Relaxed surfaces of TaTiC2 (R-3m)

Miller indices refer to the conventional cell with roughly a = 3.1 Å, c = 15.2 Å. A slab's termination, or an adsorbate's site, needn't be the most stable one. Unless it was free, the lattice is the bulk crystal's, which may come from another functional.

A (10-14) slab (8 C, 4 Ta and 4 Ti atoms), relaxed in r2SCAN:
16
Lattice="3.1142 0 0 0 6.2156 0 0 0 21.5175" pbc="T T F"
C 0 3.095 7.426
C 0 6.197 7.434
Ta 1.557 1.526 7.571
Ti 1.557 4.655 7.568
C 1.557 1.523 9.625
C 1.557 4.673 9.618
Ta 0 3.114 9.696
Ti 0 6.187 9.703
Ti 1.557 1.563 11.815
Ta 1.557 4.636 11.822
C 0 0.011 11.892
C 0 3.077 11.899
Ta 0 0.009 13.946
Ti 0 3.095 13.95
C 1.557 1.553 14.084
C 1.557 4.655 14.092

A (10-14) slab with H added as an adsorbate (16 C, 1 H, 8 Ta and 8 Ti atoms), relaxed in r2SCAN with the first 16 atoms held:
33
Lattice="-6.2284 0 0 -3.1142 -6.2156 0 0 0 21.5175" pbc="T T F"
C -6.228 -3.12 6.176
C -3.114 -3.12 6.176
C -6.228 -0.019 6.184
C -3.114 -0.019 6.184
Ta -7.786 -4.69 6.321
Ta -4.671 -4.69 6.321
Ti -4.671 -1.56 6.318
Ti -1.557 -1.56 6.318
C -7.786 -4.692 8.375
C -4.671 -4.692 8.375
Ta -6.228 -3.102 8.446
Ta -3.114 -3.102 8.446
C -4.671 -1.542 8.368
C -1.557 -1.542 8.368
Ti -6.228 -0.028 8.453
Ti -3.114 -0.028 8.453
Ti -7.786 -4.651 10.546
Ti -4.671 -4.66 10.541
C -6.228 -6.203 10.631
C -3.114 -6.203 10.631
C -6.228 -3.137 10.637
C -3.115 -3.137 10.637
Ta -4.671 -1.572 10.563
Ta -1.557 -1.588 10.565
Ta -9.317 -6.172 12.674
Ta -6.254 -6.172 12.674
Ti -6.184 -3.138 12.668
Ti -3.158 -3.138 12.668
C -7.786 -4.658 12.844
C -4.671 -4.635 12.813
C -4.671 -1.55 12.838
C -1.557 -1.521 12.926
H -1.557 -2.146 13.863

A (10-14) slab with Cl added as an adsorbate (16 C, 1 Cl, 8 Ta and 8 Ti atoms), relaxed in r2SCAN with the first 16 atoms held:
33
Lattice="-6.2284 0 0 -3.1142 -6.2156 0 0 0 21.5175" pbc="T T F"
C -6.228 -3.12 6.176
C -3.114 -3.12 6.176
C -6.228 -0.019 6.184
C -3.114 -0.019 6.184
Ta -7.786 -4.69 6.321
Ta -4.671 -4.69 6.321
Ti -4.671 -1.56 6.318
Ti -1.557 -1.56 6.318
C -7.786 -4.692 8.375
C -4.671 -4.692 8.375
Ta -6.228 -3.102 8.446
Ta -3.114 -3.102 8.446
C -4.671 -1.542 8.368
C -1.557 -1.542 8.368
Ti -6.228 -0.028 8.453
Ti -3.114 -0.028 8.453
C -6.228 -6.204 10.642
C -3.114 -6.211 10.646
Ti -7.804 -4.68 10.581
Ti -4.653 -4.68 10.581
C -6.228 -3.131 10.641
C -3.114 -3.14 10.641
Ta -4.688 -1.555 10.591
Ta -1.54 -1.555 10.591
Ta -6.228 -6.209 12.703
Ti -6.228 -3.136 12.694
Ti -3.114 -3.119 12.696
C -7.775 -4.658 12.807
C -4.682 -4.658 12.807
C -4.658 -1.579 12.818
C -1.571 -1.579 12.818
Ta -3.114 -6.214 12.949
Cl -6.228 -0.002 15.32

A (10-14) slab with Cl added as an adsorbate (16 C, 1 Cl, 8 Ta and 8 Ti atoms), relaxed in r2SCAN with the first 16 atoms held:
33
Lattice="-6.2284 0 0 -3.1142 -6.2156 0 0 0 21.5175" pbc="T T F"
C -6.228 -3.12 6.176
C -3.114 -3.12 6.176
C -6.228 -0.019 6.184
C -3.114 -0.019 6.184
Ta -7.786 -4.69 6.321
Ta -4.671 -4.69 6.321
Ti -4.671 -1.56 6.318
Ti -1.557 -1.56 6.318
C -7.786 -4.692 8.375
C -4.671 -4.692 8.375
Ta -6.228 -3.102 8.446
Ta -3.114 -3.102 8.446
C -4.671 -1.542 8.368
C -1.557 -1.542 8.368
Ti -6.228 -0.028 8.453
Ti -3.114 -0.028 8.453
C -6.228 -6.201 10.637
C -3.114 -6.206 10.636
Ti -7.774 -4.644 10.577
Ti -4.683 -4.644 10.577
Ta -4.683 -1.587 10.589
Ta -1.546 -1.587 10.589
C -6.228 -3.132 10.653
C -3.114 -3.136 10.655
Ta -6.228 -6.205 12.699
Ta -3.114 -6.192 12.698
Ti -3.114 -3.117 12.717
C -7.797 -4.668 12.817
C -4.66 -4.668 12.817
C -4.659 -1.539 12.827
C -1.57 -1.539 12.827
Ti -6.228 -3.113 12.99
Cl -6.228 -3.122 15.283
